Relaxed structures from a DFT study of H2O adsorbed on chlorinated monoclinic HfO2(-111), with 2.3 terminal Cl and 6.9 bridging Cl per nm²

They can include metastable forms and reference structures, such as a clean host or a free molecule. Learned potentials proposed many of the starting structures, and made any amorphous part.

A slab (Cl24H2Hf36O61), relaxed in r2SCAN+rVV10 with the first 42 atoms held:
123
Lattice="11.8704 0 0 -4.9449 11.0328 0 0 0 28" pbc="T T F"
Cl 4.511 2.11 5
Cl -1.092 5.788 5.001
Cl 5.171 9.465 5
Cl -0.351 2.509 5.469
Cl 5.913 6.187 5.468
Cl 0.31 9.863 5.469
Cl 7.944 3.608 5.684
Cl 2.34 7.286 5.684
Cl -3.265 10.963 5.684
Cl 7.888 0.628 5.99
Cl 2.283 4.305 5.99
Cl -3.322 7.982 5.99
O 10.39 0.469 7.192
Hf 9.594 2.335 7.177
O 4.785 4.146 7.191
Hf 3.989 6.012 7.177
O -0.821 7.824 7.192
Hf -1.616 9.69 7.177
Hf 3.752 2.41 7.281
Hf -1.853 6.087 7.281
Hf 4.412 9.765 7.281
O 4.139 0.48 7.472
O -1.466 4.158 7.473
O 4.799 7.835 7.473
Hf 6.124 0.074 7.667
Hf 0.519 3.752 7.667
Hf 6.784 7.429 7.666
O 1.78 2.051 7.759
O 8.045 5.729 7.76
O 2.44 9.406 7.759
Hf 0.452 0.42 7.875
Hf 6.717 4.098 7.874
Hf 1.112 7.775 7.874
O 5.896 2.092 8.122
O 0.29 5.77 8.122
O 6.556 9.447 8.122
O -0.585 2.196 8.509
O 5.681 5.873 8.509
O 0.076 9.551 8.509
O 8.383 2.891 8.671
O 2.777 6.569 8.671
O -2.828 10.246 8.671
O 3.763 2.92 9.39
O -1.842 6.602 9.385
O 4.421 10.278 9.375
O 1.028 3.866 9.746
O 7.278 7.542 9.742
O 6.619 0.191 9.751
O 0.229 0.292 9.985
O 6.492 3.971 9.981
O 0.888 7.646 9.991
Hf 5.446 2.031 10.273
Hf -0.161 5.715 10.285
Hf 6.1 9.382 10.272
O -1.404 4.089 10.432
O 4.843 7.762 10.442
O 4.195 0.41 10.455
Hf -0.269 2.313 10.626
Hf 8.537 3.496 10.649
Hf 5.987 5.992 10.622
Hf 2.917 7.155 10.667
Hf 0.375 9.685 10.664
Hf -2.68 10.838 10.676
O 9.677 1.695 10.834
O 4.062 5.363 10.833
O -1.539 9.047 10.851
Hf 8.434 0.06 10.961
Hf 2.818 3.733 10.978
Hf -2.78 7.415 10.969
O 1.761 1.817 11.297
O 8.02 5.508 11.281
O 2.396 9.183 11.296
O 7.253 1.926 11.48
O 1.631 5.576 11.522
O -3.972 9.267 11.484
O 4.495 2.821 11.888
O -1.105 6.52 11.885
O 5.146 10.173 11.866
O -0.107 2.919 12.637
O 6.137 6.584 12.638
O 8.885 3.622 12.726
O 0.488 10.251 12.731
O 3.233 7.252 12.751
O -2.355 10.944 12.772
O 7.995 0.015 13.11
O -3.22 7.368 13.127
O 2.388 3.659 13.151
O 0.176 0.071 13.447
Hf 1.552 1.663 13.416
O 6.49 3.758 13.448
Hf 7.818 5.371 13.404
Hf 2.181 9.047 13.407
Hf 7.774 2.046 13.499
O 0.866 7.407 13.518
Hf -3.496 9.388 13.531
Hf 2.127 5.688 13.568
O 9.739 1.635 13.802
O 4.11 5.271 13.831
Hf 4.525 3.345 13.948
O -1.518 8.993 13.918
Hf -1.107 7.062 14.001
Hf 5.141 10.724 13.965
Hf -1.342 3.465 14.131
O -2.144 5.33 14.142
Hf 4.89 7.121 14.128
O 4.083 8.987 14.128
O 3.46 1.614 14.202
Hf -0.709 10.788 14.354
Cl 6.112 1.483 15.154
Cl 6.597 8.763 15.184
Cl 0.392 5.146 15.266
Cl 0.316 2.19 15.601
Cl 6.581 5.823 15.594
Cl 1.109 9.501 15.636
Cl -2.942 10.562 15.736
Cl 8.619 3.27 15.801
Cl 3.019 6.871 15.84
Cl 3.91 3.598 16.344
Cl -1.729 7.345 16.345
Cl 4.539 11.024 16.292
O 4.346 0.489 16.786
H 4.078 1.43 16.848
H 3.754 0.001 17.37

A slab (Cl24H2Hf36O61), relaxed in r2SCAN+rVV10 with the first 42 atoms held:
123
Lattice="11.8704 0 0 -4.9449 11.0328 0 0 0 28" pbc="T T F"
Cl 4.511 2.11 5
Cl -1.092 5.788 5.001
Cl 5.171 9.465 5
Cl -0.351 2.509 5.469
Cl 5.913 6.187 5.468
Cl 0.31 9.863 5.469
Cl 7.944 3.608 5.684
Cl 2.34 7.286 5.684
Cl -3.265 10.963 5.684
Cl 7.888 0.628 5.99
Cl 2.283 4.305 5.99
Cl -3.322 7.982 5.99
O 10.39 0.469 7.192
Hf 9.594 2.335 7.177
O 4.785 4.146 7.191
Hf 3.989 6.012 7.177
O -0.821 7.824 7.192
Hf -1.616 9.69 7.177
Hf 3.752 2.41 7.281
Hf -1.853 6.087 7.281
Hf 4.412 9.765 7.281
O 4.139 0.48 7.472
O -1.466 4.158 7.473
O 4.799 7.835 7.473
Hf 6.124 0.074 7.667
Hf 0.519 3.752 7.667
Hf 6.784 7.429 7.666
O 1.78 2.051 7.759
O 8.045 5.729 7.76
O 2.44 9.406 7.759
Hf 0.452 0.42 7.875
Hf 6.717 4.098 7.874
Hf 1.112 7.775 7.874
O 5.896 2.092 8.122
O 0.29 5.77 8.122
O 6.556 9.447 8.122
O -0.585 2.196 8.509
O 5.681 5.873 8.509
O 0.076 9.551 8.509
O 8.383 2.891 8.671
O 2.777 6.569 8.671
O -2.828 10.246 8.671
O 3.762 2.92 9.391
O -1.843 6.601 9.385
O 4.422 10.278 9.373
O 1.029 3.866 9.746
O 7.278 7.542 9.742
O 6.619 0.191 9.751
O 0.229 0.293 9.985
O 6.492 3.972 9.981
O 0.888 7.646 9.991
Hf 5.445 2.031 10.273
Hf -0.162 5.716 10.285
Hf 6.102 9.381 10.271
O -1.402 4.089 10.432
O 4.843 7.761 10.442
O 4.196 0.411 10.457
Hf -0.268 2.313 10.628
Hf 8.539 3.498 10.646
Hf 5.986 5.992 10.623
Hf 2.917 7.153 10.666
Hf 0.373 9.686 10.666
Hf -2.681 10.839 10.678
O 9.678 1.695 10.836
O 4.061 5.362 10.834
O -1.539 9.048 10.849
Hf 8.434 0.061 10.957
Hf 2.817 3.731 10.98
Hf -2.78 7.416 10.971
O 1.762 1.817 11.3
O 8.019 5.509 11.281
O 2.397 9.182 11.296
O 7.253 1.928 11.476
O 1.63 5.575 11.525
O -3.972 9.267 11.482
O 4.497 2.823 11.888
O -1.104 6.522 11.885
O 5.142 10.169 11.864
O -0.104 2.921 12.638
O 6.135 6.584 12.639
O 8.887 3.624 12.723
O 0.489 10.246 12.737
O 3.233 7.251 12.752
O -2.354 10.944 12.769
O 7.996 0.016 13.106
O -3.222 7.368 13.128
O 2.39 3.656 13.156
O 0.169 0.074 13.431
Hf 1.554 1.656 13.424
Hf 7.819 5.373 13.404
Hf 2.182 9.047 13.4
Hf 7.781 2.048 13.491
O 6.491 3.758 13.45
O 0.868 7.41 13.526
Hf -3.498 9.39 13.534
Hf 2.127 5.688 13.569
O 9.742 1.636 13.802
O 4.11 5.272 13.836
Hf 4.526 3.347 13.947
O -1.518 8.991 13.912
Hf -1.108 7.061 14.004
Hf 5.14 10.724 13.959
Hf -1.338 3.465 14.13
O -2.143 5.329 14.138
Hf 4.89 7.122 14.13
O 4.08 8.987 14.128
O 3.469 1.612 14.201
Hf -0.717 10.781 14.365
Cl 6.122 1.481 15.146
Cl 6.593 8.774 15.188
Cl 0.394 5.145 15.269
Cl 0.307 2.189 15.604
Cl 6.584 5.83 15.594
Cl 1.108 9.49 15.65
Cl -2.946 10.585 15.71
Cl 8.618 3.276 15.799
Cl 3.025 6.868 15.846
Cl -1.739 7.343 16.337
Cl 4.511 11.026 16.287
Cl 3.925 3.583 16.35
O 4.255 0.429 16.779
H 3.988 1.37 16.844
H 5.09 0.36 17.256

A slab (Cl24H2Hf36O61), relaxed in r2SCAN+rVV10 with the first 42 atoms held:
123
Lattice="11.8704 0 0 -4.9449 11.0328 0 0 0 28" pbc="T T F"
Cl 4.511 2.11 5
Cl -1.092 5.788 5.001
Cl 5.171 9.465 5
Cl -0.351 2.509 5.469
Cl 5.913 6.187 5.468
Cl 0.31 9.863 5.469
Cl 7.944 3.608 5.684
Cl 2.34 7.286 5.684
Cl -3.265 10.963 5.684
Cl 7.888 0.628 5.99
Cl 2.283 4.305 5.99
Cl -3.322 7.982 5.99
O 10.39 0.469 7.192
Hf 9.594 2.335 7.177
O 4.785 4.146 7.191
Hf 3.989 6.012 7.177
O -0.821 7.824 7.192
Hf -1.616 9.69 7.177
Hf 3.752 2.41 7.281
Hf -1.853 6.087 7.281
Hf 4.412 9.765 7.281
O 4.139 0.48 7.472
O -1.466 4.158 7.473
O 4.799 7.835 7.473
Hf 6.124 0.074 7.667
Hf 0.519 3.752 7.667
Hf 6.784 7.429 7.666
O 1.78 2.051 7.759
O 8.045 5.729 7.76
O 2.44 9.406 7.759
Hf 0.452 0.42 7.875
Hf 6.717 4.098 7.874
Hf 1.112 7.775 7.874
O 5.896 2.092 8.122
O 0.29 5.77 8.122
O 6.556 9.447 8.122
O -0.585 2.196 8.509
O 5.681 5.873 8.509
O 0.076 9.551 8.509
O 8.383 2.891 8.671
O 2.777 6.569 8.671
O -2.828 10.246 8.671
O 3.763 2.92 9.39
O -1.842 6.601 9.385
O 4.421 10.278 9.375
O 1.028 3.866 9.745
O 7.278 7.542 9.742
O 6.619 0.191 9.751
O 0.229 0.292 9.985
O 6.492 3.971 9.981
O 0.888 7.646 9.991
Hf 5.446 2.031 10.273
Hf -0.161 5.715 10.285
Hf 6.1 9.382 10.272
O -1.404 4.089 10.432
O 4.843 7.762 10.443
O 4.195 0.41 10.455
Hf -0.269 2.313 10.626
Hf 8.537 3.496 10.649
Hf 5.987 5.992 10.623
Hf 2.917 7.155 10.667
Hf 0.375 9.685 10.664
Hf -2.68 10.838 10.676
O 9.677 1.695 10.834
O 4.062 5.363 10.833
O -1.539 9.047 10.851
Hf 8.434 0.06 10.961
Hf 2.818 3.732 10.978
Hf -2.78 7.414 10.97
O 1.761 1.817 11.297
O 8.02 5.508 11.281
O 2.397 9.183 11.296
O 7.253 1.926 11.48
O 1.631 5.576 11.521
O -3.972 9.267 11.484
O 4.496 2.821 11.888
O -1.105 6.52 11.884
O 5.146 10.173 11.866
O -0.107 2.919 12.637
O 6.137 6.584 12.638
O 8.884 3.622 12.726
O 0.488 10.251 12.731
O 3.233 7.252 12.751
O -2.355 10.944 12.771
O 7.995 0.015 13.11
O -3.22 7.368 13.127
O 2.388 3.658 13.151
O 0.176 0.071 13.447
Hf 1.553 1.662 13.416
O 6.49 3.758 13.448
Hf 7.818 5.371 13.405
Hf 2.181 9.046 13.406
Hf 7.774 2.045 13.5
O 0.866 7.407 13.517
Hf -3.496 9.387 13.531
Hf 2.127 5.688 13.568
O 9.739 1.635 13.802
O 4.11 5.271 13.831
Hf 4.525 3.345 13.949
O -1.518 8.993 13.918
Hf -1.107 7.062 14.001
Hf 5.141 10.723 13.965
Hf -1.342 3.464 14.132
O -2.144 5.33 14.141
Hf 4.89 7.12 14.129
O 4.083 8.986 14.127
O 3.461 1.614 14.201
Hf -0.708 10.788 14.353
Cl 6.111 1.483 15.155
Cl 6.598 8.763 15.184
Cl 0.391 5.146 15.266
Cl 0.316 2.189 15.6
Cl 6.581 5.822 15.594
Cl 1.11 9.5 15.635
Cl -2.942 10.562 15.736
Cl 8.619 3.269 15.8
Cl 3.019 6.871 15.84
Cl 3.908 3.597 16.344
Cl -1.728 7.345 16.345
Cl 4.539 11.024 16.292
O 4.348 0.486 16.788
H 4.078 1.426 16.853
H -1.191 11.025 17.365
